Relaxed structures from a DFT study of the aqueous cleavage of the Si-Si bond of SiH(SiH3)2-SiH3 (a cluster model of silicon) by OH⁻ with N(CH3)4⁺; 3 further explicit waters, its parts already together

They can include metastable forms and fragments. Learned potentials proposed many of the starting structures.

The reactants' complex (4 C, 29 H, 1 N, 4 O and 4 Si atoms, singlet), relaxed in B3LYP-D4 in a continuum of water:
42
pbc="F F F"
Si -0.526 -2.895 2.29
Si -1.525 -1.045 1.254
Si -2.873 -1.77 -0.525
Si -2.823 0.182 2.773
O 1.82 1.247 2.045
C -0.572 1.148 -2.372
N 0.806 0.627 -2.646
C 1.797 1.366 -1.795
C 1.138 0.832 -4.093
C 0.863 -0.836 -2.322
O 1.077 0.493 4.434
O -0.206 2.75 1.355
O 2.566 -1.039 1.027
H 0.386 -2.477 3.385
H -1.581 -3.771 2.867
H 0.25 -3.691 1.303
H -0.465 -0.163 0.705
H -2.074 -2.539 -1.516
H -3.96 -2.648 -0.016
H -3.494 -0.613 -1.223
H -3.901 -0.679 3.328
H -3.454 1.35 2.104
H -1.998 0.68 3.906
H 2.598 1.818 2.109
H -0.792 1.004 -1.309
H -1.286 0.589 -2.988
H -0.598 2.214 -2.625
H 2.798 0.972 -2.007
H 1.539 1.209 -0.742
H 1.743 2.432 -2.047
H 1.091 1.905 -4.312
H 0.405 0.285 -4.699
H 2.148 0.448 -4.276
H 0.633 -0.965 -1.26
H 1.874 -1.2 -2.539
H 0.124 -1.358 -2.941
H 1.365 0.802 3.508
H 0.117 0.622 4.449
H -0.614 2.315 0.593
H 0.584 2.159 1.599
H 2.283 -0.148 1.43
H 2.737 -1.611 1.789

The products' complex (4 C, 29 H, 1 N, 4 O and 4 Si atoms, singlet), relaxed in B3LYP-D4 in a continuum of water:
42
pbc="F F F"
Si -1.647 -3.144 0.898
Si -2.138 -0.911 0.305
Si -2.635 -0.947 -2.009
Si -2.298 0.654 4.024
O -0.951 0.088 0.727
C 0.668 1.026 -2.38
N 1.908 0.294 -1.963
C 2.518 0.986 -0.781
C 2.888 0.282 -3.097
C 1.557 -1.115 -1.589
O 1.534 2.161 2.514
O -0.71 2.658 0.878
O 1.074 -0.613 2.192
H -0.413 -3.623 0.211
H -1.417 -3.312 2.362
H -2.747 -4.077 0.517
H -3.46 -0.594 0.945
H -3.881 -1.732 -2.255
H -1.559 -1.574 -2.826
H -2.86 0.417 -2.57
H -0.89 1.095 4.165
H -2.984 1.474 2.998
H -2.99 0.834 5.327
H -2.344 -0.778 3.649
H 0.942 2.055 -2.639
H -0.037 1.016 -1.541
H 0.239 0.514 -3.249
H 2.772 2.012 -1.073
H 1.788 0.991 0.034
H 3.419 0.438 -0.483
H 3.132 1.319 -3.355
H 2.426 -0.226 -3.951
H 3.787 -0.254 -2.773
H 0.836 -1.084 -0.765
H 1.115 -1.607 -2.464
H 2.473 -1.631 -1.28
H 1.468 1.18 2.484
H 0.766 2.445 1.967
H -1.448 2.995 1.405
H -0.876 1.66 0.799
H 0.721 -0.988 3.012
H 0.259 -0.386 1.633

An intermediate (4 C, 29 H, 1 N, 4 O and 4 Si atoms, singlet), relaxed in B3LYP-D4 in a continuum of water:
42
pbc="F F F"
Si 0.063 3.249 0.777
Si 0.435 1.801 -1.026
Si 1.142 2.811 -3.016
Si 2.907 1.783 -0.315
O -1.344 1.541 -1.477
C 0.325 -0.886 2.285
N 0.465 -2.181 1.543
C 0.453 -3.319 2.518
C -0.677 -2.331 0.582
C 1.759 -2.186 0.786
O -2.813 0.553 0.58
O -1.828 -0.645 -2.979
O -3.685 -1.564 -1.074
H -1.31 3.834 0.878
H 0.311 2.558 2.076
H 1.013 4.398 0.72
H 0.528 0.325 -0.838
H 1.85 4.088 -2.715
H 0.068 3.142 -4.002
H 2.116 1.943 -3.741
H 3.774 3.015 -0.378
H 3.119 1.317 1.104
H 3.715 0.776 -1.096
H -1.802 2.336 -1.793
H 0.33 -0.067 1.559
H -0.623 -0.901 2.835
H 1.17 -0.788 2.978
H -0.498 -3.3 3.063
H 1.294 -3.193 3.21
H 0.555 -4.257 1.959
H -1.612 -2.326 1.151
H -0.558 -3.281 0.047
H -0.653 -1.49 -0.119
H 2.582 -2.064 1.5
H 1.747 -1.355 0.072
H 1.849 -3.142 0.257
H -3.484 1.217 0.794
H -2.282 0.955 -0.159
H -2.191 -0.363 -3.831
H -1.643 0.199 -2.482
H -3.087 -1.336 -1.819
H -3.48 -0.867 -0.413

An intermediate (4 C, 29 H, 1 N, 4 O and 4 Si atoms, singlet), relaxed in B3LYP-D4 in a continuum of water:
42
pbc="F F F"
Si -0.972 0.226 -3.332
Si -0.931 -1.662 -1.935
Si 1.231 -2.586 -1.821
Si 0.004 -2.752 1.909
O -1.509 -1.224 -0.43
C 1.401 1.406 -0.075
N 1.902 1.422 1.337
C 0.737 1.346 2.278
C 2.8 0.242 1.559
C 2.666 2.687 1.583
O -4.35 -1.453 -0.36
O -2.254 1.357 0.147
O -4.558 1.221 -1.326
H -0.475 -0.142 -4.686
H -2.352 0.764 -3.474
H -0.105 1.309 -2.795
H -1.822 -2.694 -2.543
H 2.182 -1.695 -1.111
H 1.25 -3.924 -1.172
H 1.723 -2.758 -3.219
H 1.507 -2.97 1.823
H -0.406 -4.193 2.181
H -0.056 -2.233 3.339
H -1.032 -1.704 0.378
H 2.262 1.418 -0.753
H 0.776 2.293 -0.234
H 0.811 0.496 -0.22
H 1.119 1.366 3.306
H 0.198 0.411 2.087
H 0.084 2.207 2.094
H 3.147 0.26 2.599
H 2.229 -0.672 1.362
H 3.649 0.317 0.869
H 3.033 2.676 2.617
H 1.993 3.537 1.425
H 3.506 2.727 0.88
H -3.372 -1.456 -0.303
H -4.548 -0.565 -0.726
H -1.907 0.448 -0.022
H -1.542 1.955 -0.124
H -3.706 1.38 -0.848
H -4.313 1.21 -2.264
